Relaxed surfaces of In5As3Se3 (Cm)

Miller indices refer to the conventional cell with roughly a = 7.3 Å, b = 12.7 Å, c = 7.3 Å, beta = 109.5°. A slab's termination, or an adsorbate's site, needn't be the most stable one. Unless it was free, the lattice is the bulk crystal's, which may come from another functional.

A (010) slab (6 As, 10 In and 6 Se atoms), relaxed in r2SCAN:
22
Lattice="7.2975 0 0 -2.4731 6.9341 0 0 0 24.9411" pbc="T T F"
Se 2.103 1.039 6.498
As 5.071 4.295 6.877
In 2.802 3.215 7.559
In -2.301 6.792 7.706
In -1.185 3.364 9.142
As 5.673 0.794 9.316
Se 1.25 4.469 9.268
Se 2.42 0.896 11.252
As 4.914 4.424 11.336
In 7.144 0.144 11.369
In 2.44 3.538 11.454
In -1.209 3.538 13.487
In 3.495 0.144 13.572
As 1.266 4.424 13.605
Se 6.069 0.896 13.689
As 2.025 0.794 15.625
Se 4.899 4.469 15.673
In 2.464 3.364 15.799
In 1.347 6.792 17.235
In -0.847 3.215 17.382
As 1.422 4.295 18.064
Se 5.752 1.039 18.443

A (101) slab (15 As, 25 In and 15 Se atoms), relaxed in r2SCAN with the first 11 atoms held:
55
Lattice="11.9811 0 0 0 12.7253 0 0 0 23.1997" pbc="T T F"
As 4.695 0 11.393
In 8.824 6.363 11.605
In 3.077 2.005 11.749
In 8.915 2.119 11.71
Se 4.371 4.354 11.71
Se 4.371 8.372 11.71
In 8.915 10.606 11.71
In 3.077 10.72 11.749
Se 10.487 0 11.806
As 10.429 4.253 11.777
As 10.429 8.472 11.777
Se 3.991 0 6.655
As 10.602 0 7.183
As 4.661 4.189 7.243
As 4.661 8.537 7.243
Se 10.394 4.3 7.383
Se 10.394 8.425 7.383
In 3.249 2.109 7.858
In 3.389 6.363 7.922
In 3.249 10.616 7.858
In 9.332 2.098 7.973
In 9.332 10.628 7.973
As 7.676 6.363 9.275
In 11.909 0 9.511
In 11.796 4.28 9.536
In 11.796 8.446 9.536
Se 7.298 1.965 9.59
In 6.016 4.372 9.555
In 6.016 8.353 9.555
Se 7.298 10.761 9.59
As 1.411 2.162 9.69
Se 1.436 6.363 9.654
As 1.411 10.563 9.69
As 1.579 6.363 13.353
In 5.986 0 13.673
Se 1.336 1.984 13.801
Se 1.336 10.741 13.801
As 7.529 2.112 13.932
In 5.963 4.247 13.873
Se 7.53 6.363 13.944
In 5.963 8.479 13.873
As 7.529 10.614 13.932
In 11.969 4.389 13.972
In 11.969 8.336 13.972
In 3.212 6.363 15.316
In 3.286 2.296 15.411
In 3.286 10.429 15.411
In 9.536 1.927 15.746
In 9.536 10.799 15.746
Se 4.473 0 15.961
Se 10.516 4.266 16.044
Se 10.516 8.46 16.044
As 4.639 4.315 16.202
As 4.639 8.411 16.202
As 10.473 0 17.009

A (110) slab (6 As, 10 In and 6 Se atoms), relaxed in r2SCAN with the first 9 atoms held:
22
Lattice="7.3346 0 0 -1.2303 7.2584 0 0 0 25.4868" pbc="T T F"
In 3.755 0.754 10.874
Se 1.182 1.37 11.308
In 1.249 3.913 11.986
Se 6.135 4.86 12.269
Se 5.031 0.779 13.218
In 4.907 3.29 14.001
As 2.461 4.172 14.298
As 1.032 0.186 14.895
In 2.3 6.731 15.015
Se 1.503 2.628 7.289
As 5.98 6.031 7.885
In 0.863 4.838 8.288
In -0.022 1.223 8.85
As 4.804 2.024 8.894
In 4.939 4.472 9.741
As 2.508 5.439 10.283
In 1.313 2.543 16.051
As 6.166 3.5 16.395
In 5.917 6.093 16.654
Se 3.507 6.718 17.494
In 4.487 2.054 17.677
Se 2.238 2.697 18.506

A (22-1) slab (12 As, 20 In and 12 Se atoms), relaxed in r2SCAN with the first 16 atoms held:
44
Lattice="7.3346 0 0 1.1697 14.0173 0 0 0 26.7105" pbc="T T F"
As 4.861 11.813 11.201
In 7.307 10.888 11.313
Se 7.431 8.286 11.69
Se 2.431 5.01 12.205
In 4.88 4.033 12.359
In 7.385 0.704 12.718
Se 4.812 1.447 12.844
As 1.201 12.118 13.277
In 3.633 11.061 13.433
As 3.432 8.475 13.459
In 5.93 7.883 13.875
As 6.091 5.265 14.333
In 1.203 4.34 14.445
Se 1.326 1.738 14.821
Se 4.831 12.479 15.337
In 7.28 11.503 15.49
As 7.079 7.593 7.3
As 2.216 4.203 7.769
In 6.552 10.08 7.933
In 2.028 6.733 8.244
Se 4.961 0.825 8.504
In 4.481 3.293 8.583
Se 1.26 11.47 8.981
In 3.852 10.574 9.097
In 6.033 7.146 9.696
Se 3.539 8.037 9.918
As 6.143 4.579 10.132
In 1.278 3.538 10.214
As 1.06 0.957 10.333
In 3.601 0.425 10.685
In 2.476 8.296 15.892
Se 7.177 8.912 15.962
As 4.797 2.091 16.205
As 2.503 5.618 16.4
In 4.954 4.626 16.689
In 7.077 1.084 16.896
In 4.439 11.36 17.702
As 8.083 12.612 17.784
In 3.685 1.02 18.214
In 0.976 4.526 18.166
Se 3.271 9.22 18.168
Se 6.113 5.527 18.821
Se 1.324 2.058 18.965
As 6.034 12.825 19.191
